Relaxed structures from a DFT study of an adlayer of atomic Br on Al-terminated γ-TiAl(110)

They can include metastable forms and reference structures, such as a clean host or a free molecule. Learned potentials proposed many of the starting structures, and made any amorphous part.

A slab (Al48Br14Ti36), relaxed in rev-vdW-DF2 with the first 48 atoms held:
98
Lattice="12.1905 0 0 -4.0635 11.2331 0 0 0 25" pbc="T T F"
Al 0 1.404 6
Al 4.064 1.404 6
Al 8.127 1.404 6
Al 0 4.212 6
Al 4.064 4.212 6
Al 8.127 4.212 6
Al 0 7.021 6
Al 4.064 7.021 6
Al 8.127 7.021 6
Al 0 9.829 6
Al 4.064 9.829 6
Al 8.127 9.829 6
Ti 2.032 0 7.404
Ti 6.095 0 7.404
Ti 10.159 0 7.404
Ti 2.032 2.808 7.404
Ti 6.095 2.808 7.404
Ti 10.159 2.808 7.404
Ti -2.032 5.617 7.404
Ti 2.032 5.617 7.404
Ti 6.095 5.617 7.404
Ti -2.032 8.425 7.404
Ti 2.032 8.425 7.404
Ti 6.095 8.425 7.404
Al 0 1.404 8.808
Al 4.064 1.404 8.808
Al 8.127 1.404 8.808
Al 0 4.212 8.808
Al 4.064 4.212 8.808
Al 8.127 4.212 8.808
Al 0 7.021 8.808
Al 4.064 7.021 8.808
Al 8.127 7.021 8.808
Al 0 9.829 8.808
Al 4.064 9.829 8.808
Al 8.127 9.829 8.808
Ti 2.032 0 10.212
Ti 6.095 0 10.212
Ti 10.159 0 10.212
Ti 2.032 2.808 10.212
Ti 6.095 2.808 10.212
Ti 10.159 2.808 10.212
Ti -2.032 5.617 10.212
Ti 2.032 5.617 10.212
Ti 6.095 5.617 10.212
Ti -2.032 8.425 10.212
Ti 2.032 8.425 10.212
Ti 6.095 8.425 10.212
Al 0.001 1.434 11.598
Al 4.071 1.375 11.65
Al 8.121 1.408 11.643
Al 4.079 4.177 11.637
Al 0.002 4.251 11.605
Al 4.058 7.033 11.621
Al -0.006 9.824 11.637
Al 4.075 9.839 11.583
Al 8.084 9.81 11.558
Al 8.136 4.228 11.682
Al 0.017 7.018 11.673
Al 8.111 7.001 11.691
Ti 2.06 2.771 12.944
Ti -2.049 8.465 12.909
Ti -2.108 11.192 12.946
Ti 10.268 0.049 13.037
Ti 2.118 5.615 13.038
Ti 6.087 2.75 13.103
Ti 10.216 2.847 13.075
Ti 6.001 5.632 13.098
Ti -2.013 5.655 13.098
Ti 2.038 8.445 13.081
Ti 6.1 8.409 13.05
Ti 1.939 11.216 13.125
Al 0.211 4.232 14.236
Al 8.239 9.825 14.206
Al 4.051 9.878 14.153
Al 8.155 1.373 14.399
Al 7.809 4.258 14.383
Al 4.034 7.029 14.449
Al 4.082 4.136 14.469
Al -0.307 1.462 14.779
Br 2.341 1.399 15.057
Br -1.643 7.26 15.094
Al -1.289 9.841 15.212
Br 1.212 9.741 15.301
Br 9.921 4.139 15.567
Br 6.179 9.817 15.554
Al 1.806 5.905 15.739
Al 6.411 6.258 15.758
Al 5.918 2.243 15.853
Br 8.123 1.109 16.828
Br 2.994 4.122 16.876
Br 4.277 7.353 16.951
Br -0.405 1.591 17.113
Br 7.862 7.362 17.205
Br 6.537 4.229 17.292
Br -1.949 9.942 17.396
Br 4.686 1.179 17.524
Br 0.656 6.792 17.532

A slab (Al48Br14Ti36), relaxed in rev-vdW-DF2 with the first 48 atoms held:
98
Lattice="12.1905 0 0 -4.0635 11.2331 0 0 0 25" pbc="T T F"
Al 0 1.404 6
Al 4.064 1.404 6
Al 8.127 1.404 6
Al 0 4.212 6
Al 4.064 4.212 6
Al 8.127 4.212 6
Al 0 7.021 6
Al 4.064 7.021 6
Al 8.127 7.021 6
Al 0 9.829 6
Al 4.064 9.829 6
Al 8.127 9.829 6
Ti 2.032 0 7.404
Ti 6.095 0 7.404
Ti 10.159 0 7.404
Ti 2.032 2.808 7.404
Ti 6.095 2.808 7.404
Ti 10.159 2.808 7.404
Ti -2.032 5.617 7.404
Ti 2.032 5.617 7.404
Ti 6.095 5.617 7.404
Ti -2.032 8.425 7.404
Ti 2.032 8.425 7.404
Ti 6.095 8.425 7.404
Al 0 1.404 8.808
Al 4.064 1.404 8.808
Al 8.127 1.404 8.808
Al 0 4.212 8.808
Al 4.064 4.212 8.808
Al 8.127 4.212 8.808
Al 0 7.021 8.808
Al 4.064 7.021 8.808
Al 8.127 7.021 8.808
Al 0 9.829 8.808
Al 4.064 9.829 8.808
Al 8.127 9.829 8.808
Ti 2.032 0 10.212
Ti 6.095 0 10.212
Ti 10.159 0 10.212
Ti 2.032 2.808 10.212
Ti 6.095 2.808 10.212
Ti 10.159 2.808 10.212
Ti -2.032 5.617 10.212
Ti 2.032 5.617 10.212
Ti 6.095 5.617 10.212
Ti -2.032 8.425 10.212
Ti 2.032 8.425 10.212
Ti 6.095 8.425 10.212
Al -0.016 1.42 11.597
Al 8.137 1.438 11.633
Al -0.003 4.233 11.622
Al 4.053 4.162 11.591
Al 4.048 7.036 11.597
Al 0.01 7.054 11.633
Al 4.061 9.85 11.621
Al 8.117 9.779 11.591
Al 4.077 1.367 11.688
Al 8.126 4.227 11.704
Al 8.141 6.984 11.688
Al -0.001 9.843 11.704
Ti 2.018 2.785 12.917
Ti 5.983 5.588 12.894
Ti 6.081 8.402 12.916
Ti -2.145 11.204 12.895
Ti 6.15 0.014 13.04
Ti 10.191 0.032 12.987
Ti -1.977 5.631 13.04
Ti 2.063 5.648 12.987
Ti 6.099 2.766 13.124
Ti 10.241 2.836 13.05
Ti -2.028 8.383 13.125
Ti 2.116 8.452 13.051
Al 8.225 1.389 14.433
Al 4.042 4.102 14.383
Al 0.099 7.006 14.434
Al 8.105 9.718 14.383
Al 0.448 4.188 14.564
Al 4.512 9.805 14.565
Al 7.377 4.252 14.785
Al -0.75 9.869 14.785
Al -0.452 1.41 14.874
Al 3.611 7.026 14.876
Br 2.224 1.335 15.025
Br 6.285 6.952 15.025
Br 9.769 4.441 15.27
Br 1.641 10.059 15.27
Al 5.893 2.201 15.837
Al -2.233 7.817 15.837
Br 3.448 5.189 16.608
Br 7.511 10.806 16.606
Br 0.127 3.149 16.829
Br 4.189 8.766 16.831
Br 8.15 1.115 16.876
Br 0.023 6.732 16.877
Br 6.815 4.232 17.151
Br -1.312 9.849 17.151
Br 4.53 1.532 17.587
Br 8.592 7.148 17.585

A slab (Al48Br14Ti36), relaxed in rev-vdW-DF2 with the first 48 atoms held:
98
Lattice="12.1905 0 0 -4.0635 11.2331 0 0 0 25" pbc="T T F"
Al 0 1.404 6
Al 4.064 1.404 6
Al 8.127 1.404 6
Al 0 4.212 6
Al 4.064 4.212 6
Al 8.127 4.212 6
Al 0 7.021 6
Al 4.064 7.021 6
Al 8.127 7.021 6
Al 0 9.829 6
Al 4.064 9.829 6
Al 8.127 9.829 6
Ti 2.032 0 7.404
Ti 6.095 0 7.404
Ti 10.159 0 7.404
Ti 2.032 2.808 7.404
Ti 6.095 2.808 7.404
Ti 10.159 2.808 7.404
Ti -2.032 5.617 7.404
Ti 2.032 5.617 7.404
Ti 6.095 5.617 7.404
Ti -2.032 8.425 7.404
Ti 2.032 8.425 7.404
Ti 6.095 8.425 7.404
Al 0 1.404 8.808
Al 4.064 1.404 8.808
Al 8.127 1.404 8.808
Al 0 4.212 8.808
Al 4.064 4.212 8.808
Al 8.127 4.212 8.808
Al 0 7.021 8.808
Al 4.064 7.021 8.808
Al 8.127 7.021 8.808
Al 0 9.829 8.808
Al 4.064 9.829 8.808
Al 8.127 9.829 8.808
Ti 2.032 0 10.212
Ti 6.095 0 10.212
Ti 10.159 0 10.212
Ti 2.032 2.808 10.212
Ti 6.095 2.808 10.212
Ti 10.159 2.808 10.212
Ti -2.032 5.617 10.212
Ti 2.032 5.617 10.212
Ti 6.095 5.617 10.212
Ti -2.032 8.425 10.212
Ti 2.032 8.425 10.212
Ti 6.095 8.425 10.212
Al 8.136 1.378 11.617
Al 4.06 4.21 11.594
Al 8.128 4.248 11.62
Al 0.009 6.994 11.616
Al 8.124 9.826 11.594
Al 0.001 9.865 11.62
Al -0.024 1.439 11.657
Al 4.067 1.382 11.666
Al 0.019 4.202 11.66
Al 8.131 6.999 11.666
Al 4.039 7.055 11.657
Al 4.082 9.819 11.661
Ti 1.936 0.008 12.939
Ti 2.075 2.82 12.949
Ti 6.002 5.623 12.937
Ti 6.137 8.436 12.949
Ti 6.109 2.769 12.998
Ti 10.092 2.845 13.005
Ti -1.957 5.604 13.023
Ti -2.016 8.386 12.997
Ti 1.964 8.461 13.005
Ti 2.106 11.221 13.023
Ti 2.072 5.608 13.077
Ti 6.137 11.225 13.076
Al 8.238 1.427 14.447
Al 4.133 4.143 14.386
Al 7.914 4.204 14.367
Al 0.11 7.045 14.447
Al -0.215 9.823 14.369
Al 8.196 9.757 14.387
Al 11.319 1.167 15.057
Br 1.774 1.496 15.104
Br -1.269 4.029 15.144
Al 3.193 6.788 15.054
Br 5.84 7.108 15.102
Br 2.787 9.648 15.145
Al 1.323 4.534 15.306
Al 5.381 10.144 15.3
Al 5.589 1.808 15.473
Al -2.537 7.424 15.471
Br 8.347 5.489 16.531
Br 0.215 11.109 16.534
Br 4.589 3.58 16.848
Br 8.652 9.194 16.848
Br 7.595 1.593 16.93
Br -0.532 7.211 16.93
Br 3.106 6.954 17.349
Br 11.232 1.336 17.352
Br 5.267 9.66 17.548
Br 1.205 4.046 17.553

A slab (Al48Br16Ti36), relaxed in rev-vdW-DF2 with the first 48 atoms held:
100
Lattice="12.1905 0 0 -4.0635 11.2331 0 0 0 25" pbc="T T F"
Al 0 1.404 6
Al 4.064 1.404 6
Al 8.127 1.404 6
Al 0 4.212 6
Al 4.064 4.212 6
Al 8.127 4.212 6
Al 0 7.021 6
Al 4.064 7.021 6
Al 8.127 7.021 6
Al 0 9.829 6
Al 4.064 9.829 6
Al 8.127 9.829 6
Ti 2.032 0 7.404
Ti 6.095 0 7.404
Ti 10.159 0 7.404
Ti 2.032 2.808 7.404
Ti 6.095 2.808 7.404
Ti 10.159 2.808 7.404
Ti -2.032 5.617 7.404
Ti 2.032 5.617 7.404
Ti 6.095 5.617 7.404
Ti -2.032 8.425 7.404
Ti 2.032 8.425 7.404
Ti 6.095 8.425 7.404
Al 0 1.404 8.808
Al 4.064 1.404 8.808
Al 8.127 1.404 8.808
Al 0 4.212 8.808
Al 4.064 4.212 8.808
Al 8.127 4.212 8.808
Al 0 7.021 8.808
Al 4.064 7.021 8.808
Al 8.127 7.021 8.808
Al 0 9.829 8.808
Al 4.064 9.829 8.808
Al 8.127 9.829 8.808
Ti 2.032 0 10.212
Ti 6.095 0 10.212
Ti 10.159 0 10.212
Ti 2.032 2.808 10.212
Ti 6.095 2.808 10.212
Ti 10.159 2.808 10.212
Ti -2.032 5.617 10.212
Ti 2.032 5.617 10.212
Ti 6.095 5.617 10.212
Ti -2.032 8.425 10.212
Ti 2.032 8.425 10.212
Ti 6.095 8.425 10.212
Al -0.03 1.416 11.626
Al 4.094 1.44 11.567
Al 8.121 1.351 11.624
Al -0.02 4.229 11.608
Al 8.166 4.195 11.626
Al 0.006 7.036 11.612
Al 8.141 7.008 11.586
Al 8.136 9.842 11.567
Al -0.011 9.883 11.642
Al 4.073 4.248 11.664
Al 4.058 7.014 11.695
Al 4.023 9.776 11.708
Ti 2.018 0.165 12.943
Ti -1.999 8.461 12.907
Ti 10.145 2.726 12.984
Ti -2.013 5.582 12.951
Ti 6.131 8.319 13.033
Ti 6.07 0.024 13.143
Ti 6.254 2.801 13.055
Ti 1.886 2.987 13.066
Ti 6.252 5.582 13.115
Ti 1.966 5.685 13.118
Ti 1.9 8.49 13.088
Ti 6.091 11.149 13.058
Al 3.923 1.63 14.122
Al 8.057 9.837 14.166
Al 8.352 1.352 14.447
Al 4.184 4.351 14.37
Al 8.281 7.018 14.36
Al -0.227 6.978 14.452
Al 7.888 4.177 14.65
Al 3.44 9.937 14.859
Br -1.902 9.932 15.051
Br 10.335 4.19 15.151
Br 2.73 7.169 15.163
Br 0.966 1.944 15.268
Br 5.603 9.135 15.43
Br 5.895 1.567 15.492
Al 10.934 0.637 15.614
Al 1.511 4.519 15.613
Al 6.105 6.074 15.912
Al 0.812 9.813 15.996
Br 8.383 7.425 16.738
Br 3.641 3.87 16.785
Br 9.015 1.421 16.942
Br -0.182 7.712 16.858
Br 7.276 4.223 17.1
Br 2.873 9.831 17.334
Br 3.757 0.041 17.506
Br 7.899 10.977 17.537
Br 0.357 4.454 17.655
Br 5.01 6.896 17.822

A slab (Al48Br16Ti36), relaxed in rev-vdW-DF2 with the first 48 atoms held:
100
Lattice="12.1905 0 0 -4.0635 11.2331 0 0 0 25" pbc="T T F"
Al 0 1.404 6
Al 4.064 1.404 6
Al 8.127 1.404 6
Al 0 4.212 6
Al 4.064 4.212 6
Al 8.127 4.212 6
Al 0 7.021 6
Al 4.064 7.021 6
Al 8.127 7.021 6
Al 0 9.829 6
Al 4.064 9.829 6
Al 8.127 9.829 6
Ti 2.032 0 7.404
Ti 6.095 0 7.404
Ti 10.159 0 7.404
Ti 2.032 2.808 7.404
Ti 6.095 2.808 7.404
Ti 10.159 2.808 7.404
Ti -2.032 5.617 7.404
Ti 2.032 5.617 7.404
Ti 6.095 5.617 7.404
Ti -2.032 8.425 7.404
Ti 2.032 8.425 7.404
Ti 6.095 8.425 7.404
Al 0 1.404 8.808
Al 4.064 1.404 8.808
Al 8.127 1.404 8.808
Al 0 4.212 8.808
Al 4.064 4.212 8.808
Al 8.127 4.212 8.808
Al 0 7.021 8.808
Al 4.064 7.021 8.808
Al 8.127 7.021 8.808
Al 0 9.829 8.808
Al 4.064 9.829 8.808
Al 8.127 9.829 8.808
Ti 2.032 0 10.212
Ti 6.095 0 10.212
Ti 10.159 0 10.212
Ti 2.032 2.808 10.212
Ti 6.095 2.808 10.212
Ti 10.159 2.808 10.212
Ti -2.032 5.617 10.212
Ti 2.032 5.617 10.212
Ti 6.095 5.617 10.212
Ti -2.032 8.425 10.212
Ti 2.032 8.425 10.212
Ti 6.095 8.425 10.212
Al 8.128 4.19 11.45
Al 0.001 9.807 11.45
Al 8.134 1.377 11.624
Al 4.066 1.472 11.632
Al 0.001 4.19 11.646
Al 4.06 4.226 11.641
Al 0.007 6.993 11.624
Al 8.13 7.089 11.633
Al 4.065 9.806 11.646
Al 8.123 9.843 11.641
Al -0.006 1.396 11.7
Al 4.057 7.013 11.699
Ti 2.123 0.022 12.898
Ti 6.008 0.008 12.901
Ti 6.186 5.638 12.898
Ti 10.071 5.624 12.902
Ti 2 2.828 13.113
Ti 10.084 2.756 13.052
Ti 2.049 5.598 13.146
Ti 1.957 8.373 13.052
Ti 6.063 8.444 13.113
Ti 6.113 11.214 13.148
Ti 6.284 2.804 13.215
Ti -1.842 8.421 13.216
Al 4.377 4.194 14.248
Al 8.441 9.81 14.247
Al -0.29 4.205 14.348
Al 3.774 9.821 14.348
Al 8.067 1.217 14.37
Al -0.058 6.833 14.37
Al 4.341 1.518 14.462
Br 8.356 4.34 14.479
Al 8.404 7.134 14.463
Br 0.23 9.956 14.479
Br 1.865 1.194 15.141
Br 5.928 6.809 15.141
Br 2.402 4.422 15.553
Br 6.467 10.036 15.553
Al 10.605 2.134 15.746
Al 2.481 7.748 15.745
Al 6.329 2.811 16.034
Al -1.797 8.428 16.035
Br -0.911 4.318 16.805
Br 3.154 9.933 16.804
Br 4.703 1.285 16.982
Br 8.766 6.902 16.983
Br 8.42 1.808 17.106
Br 0.294 7.425 17.105
Br 11.695 1.066 17.545
Br 3.568 6.682 17.547
Br 6.243 4.47 17.642
Br -1.884 10.087 17.643
